Relaxed surfaces of TiTcB2 (Pnma)

Miller indices refer to the conventional cell with roughly a = 5.5 Å, b = 5.1 Å, c = 5.9 Å. A slab's termination, or an adsorbate's site, needn't be the most stable one. Unless it was free, the lattice is the bulk crystal's, which may come from another functional.

A (101) slab (24 B, 12 Tc and 12 Ti atoms), relaxed in r2SCAN:
48
Lattice="5.1624 0 0 0 8.11 0 0 0 25.7013" pbc="T T F"
Tc 3.872 2.356 7.431
Ti 3.872 7.768 7.64
Ti 1.291 3.702 7.769
B 0.448 5.914 8.112
B 2.133 5.914 8.112
B 0.41 1.517 8.2
B 2.171 1.517 8.2
Tc 3.872 4.843 8.682
Tc 1.291 7.77 8.897
B 2.986 2.897 9.294
B 4.757 2.897 9.294
B 3 6.688 9.51
B 4.744 6.688 9.51
Ti 3.872 0.726 10.096
Ti 1.291 4.85 10.231
Tc 1.291 2.102 10.276
Tc 3.872 6.011 11.378
Ti 3.872 3.271 11.469
Ti 1.291 7.43 11.555
B 0.41 1.416 12.151
B 2.171 1.416 12.151
B 0.415 5.247 12.355
B 2.166 5.247 12.355
Tc 3.872 0.367 12.837
Tc 1.291 3.311 12.864
B 2.997 6.542 13.346
B 4.747 6.542 13.346
B 2.991 2.262 13.55
B 4.752 2.262 13.55
Ti 3.872 4.358 14.146
Ti 1.291 0.408 14.233
Tc 1.291 5.777 14.323
Tc 3.872 1.576 15.425
Ti 3.872 6.938 15.47
Ti 1.291 2.952 15.605
B 0.418 5.1 16.192
B 2.163 5.1 16.192
B 0.405 0.781 16.408
B 2.176 0.781 16.408
Tc 3.872 4.018 16.804
Tc 1.291 6.945 17.02
B 2.991 2.161 17.501
B 4.753 2.161 17.501
B 3.03 5.875 17.59
B 4.714 5.875 17.59
Ti 3.872 8.086 17.932
Ti 1.291 4.02 18.061
Tc 1.291 1.322 18.271

A (100) slab (16 B, 8 Tc and 8 Ti atoms), relaxed in r2SCAN:
32
Lattice="5.1624 0 0 0 5.9952 0 0 0 25.459" pbc="T T F"
Ti 1.291 4.712 7.606
B 2.982 3.186 8.051
B 4.761 3.186 8.051
Tc 1.291 2.045 8.403
Tc 3.872 4.873 8.979
B 0.425 0.132 9.205
B 2.157 0.132 9.205
Ti 3.872 1.873 9.706
Ti 1.291 3.947 10.14
B 2.997 5.853 10.786
B 4.746 5.853 10.786
Tc 1.291 1.048 11.058
Tc 3.872 4.045 11.668
B 0.422 2.845 11.962
B 2.16 2.845 11.962
Ti 3.872 1.022 12.594
Ti 1.291 4.973 12.865
B 3.003 3.15 13.497
B 4.741 3.15 13.497
Tc 1.291 1.95 13.791
Tc 3.872 4.947 14.401
B 0.416 0.142 14.673
B 2.165 0.142 14.673
Ti 3.872 2.048 15.319
Ti 1.291 4.123 15.753
B 3.006 5.863 16.254
B 4.738 5.863 16.254
Tc 1.291 1.123 16.48
Tc 3.872 3.951 17.056
B 0.401 2.809 17.408
B 2.18 2.809 17.408
Ti 3.872 1.283 17.853

A (210) slab (40 B, 20 Tc and 20 Ti atoms), relaxed in r2SCAN:
80
Lattice="5.9952 0 0 0 11.6804 0 0 0 26.1677" pbc="T T F"
B 3.213 4.851 7.498
B 5.779 10.691 7.498
B 2.68 1.809 7.788
B 0.317 7.649 7.788
Ti 1.243 3.692 7.857
Ti 1.754 9.533 7.857
Tc 1.047 0.581 8.017
Tc 1.95 6.421 8.017
Tc 4.009 3.164 8.465
Tc 4.983 9.005 8.465
Ti 4.063 0.25 8.795
Ti 4.93 6.09 8.795
B 5.849 2.02 8.926
B 3.144 7.86 8.926
B 2.882 4.798 9.235
B 0.115 10.638 9.235
B 5.821 3.577 9.715
B 3.172 9.417 9.715
B 0.162 0.539 9.983
B 2.835 6.379 9.983
Ti 1.992 2.404 10.164
Ti 1.006 8.244 10.164
Tc 1.062 5.167 10.376
Tc 1.935 11.007 10.376
Tc 4.925 1.957 10.947
Tc 4.068 7.797 10.947
Ti 4.037 4.734 11.209
Ti 4.956 10.574 11.209
B 3.163 0.741 11.356
B 5.829 6.581 11.356
B 0.153 3.554 11.56
B 2.845 9.394 11.56
B 3.161 2.291 12.188
B 5.832 8.131 12.188
B 0.148 5.098 12.394
B 2.849 10.938 12.394
Ti 1.031 1.103 12.552
Ti 1.967 6.943 12.552
Tc 1.926 3.895 12.791
Tc 1.072 9.735 12.791
Tc 4.069 0.668 13.376
Tc 4.923 6.508 13.376
Ti 4.965 3.46 13.615
Ti 4.028 9.3 13.615
B 3.146 5.305 13.774
B 5.847 11.145 13.774
B 2.834 2.273 13.98
B 0.163 8.113 13.98
B 5.842 1.009 14.608
B 3.15 6.849 14.608
B 2.832 3.823 14.812
B 0.166 9.663 14.812
Ti 1.039 5.669 14.959
Ti 1.959 11.51 14.959
Tc 1.07 2.607 15.221
Tc 1.927 8.447 15.221
Tc 4.06 5.236 15.791
Tc 4.933 11.077 15.791
Ti 4.003 2.159 16.004
Ti 4.989 8 16.004
B 5.833 4.024 16.185
B 3.16 9.864 16.185
B 0.174 0.986 16.453
B 2.824 6.827 16.453
B 5.88 5.606 16.933
B 3.113 11.446 16.933
B 0.146 2.543 17.242
B 2.851 8.383 17.242
Ti 1.933 4.313 17.372
Ti 1.065 10.154 17.372
Tc 1.986 1.399 17.703
Tc 1.012 7.239 17.703
Tc 4.948 3.983 18.15
Tc 4.045 9.823 18.15
Ti 4.752 0.871 18.311
Ti 4.241 6.711 18.311
B 3.315 2.754 18.38
B 5.678 8.594 18.38
B 0.216 5.552 18.67
B 2.782 11.393 18.67

A (201) slab (40 B, 20 Tc and 20 Ti atoms), relaxed in r2SCAN:
80
Lattice="5.1624 0 0 0 13.1757 0 0 0 26.409" pbc="T T F"
B 0.426 11.886 7.519
B 2.155 11.886 7.519
Ti 3.872 0.481 7.564
B 3.032 8.62 7.747
B 4.712 8.62 7.747
Tc 3.872 10.684 7.82
Ti 3.872 6.426 7.97
Tc 3.872 3.412 8.17
Tc 1.291 7.649 8.363
B 0.399 2.266 8.593
B 2.182 2.266 8.593
Tc 1.291 0.282 8.74
Ti 1.291 4.518 8.812
Ti 1.291 10.142 8.961
B 2.982 12.207 9.088
B 4.762 12.207 9.088
B 0.409 6.42 9.914
B 2.172 6.42 9.914
Ti 3.872 8.366 9.934
B 2.985 3.19 10.093
B 4.759 3.19 10.093
Ti 3.872 0.889 10.236
Tc 3.872 5.194 10.269
Tc 3.872 11.014 10.644
Tc 1.291 2.135 10.783
Tc 1.291 7.985 11.206
Ti 1.291 12.265 11.192
B 0.416 9.967 11.27
B 2.165 9.967 11.27
B 2.99 6.778 11.531
B 4.753 6.778 11.531
Ti 1.291 4.841 11.59
Ti 3.872 2.889 12.294
B 0.407 0.945 12.398
B 2.174 0.945 12.398
B 2.991 10.916 12.647
B 4.753 10.916 12.647
Ti 3.872 8.631 12.726
Tc 3.872 12.913 12.754
Tc 3.872 5.554 13.093
Tc 1.291 9.886 13.316
Tc 1.291 2.526 13.655
Ti 1.291 6.809 13.683
B 0.409 4.523 13.762
B 2.172 4.523 13.762
B 2.989 1.319 14.011
B 4.755 1.319 14.011
Ti 1.291 12.551 14.115
Ti 3.872 10.599 14.819
B 0.409 8.661 14.878
B 2.172 8.661 14.878
B 2.997 5.472 15.139
B 4.747 5.472 15.139
Ti 3.872 3.174 15.217
Tc 3.872 7.454 15.203
Tc 3.872 0.129 15.626
Tc 1.291 4.426 15.765
Tc 1.291 10.245 16.14
Ti 1.291 1.375 16.173
B 0.403 12.25 16.316
B 2.178 12.25 16.316
Ti 1.291 7.074 16.475
B 2.99 9.02 16.495
B 4.753 9.02 16.495
B 0.401 3.232 17.321
B 2.18 3.232 17.321
Ti 3.872 5.298 17.448
Ti 3.872 10.922 17.597
Tc 3.872 1.982 17.669
B 2.98 13.174 17.816
B 4.763 13.174 17.816
Tc 3.872 7.791 18.046
Tc 1.291 12.027 18.239
Ti 1.291 9.014 18.439
Tc 1.291 4.756 18.589
B 0.45 6.82 18.662
B 2.131 6.82 18.662
Ti 1.291 1.783 18.845
B 3.007 3.553 18.89
B 4.736 3.553 18.89
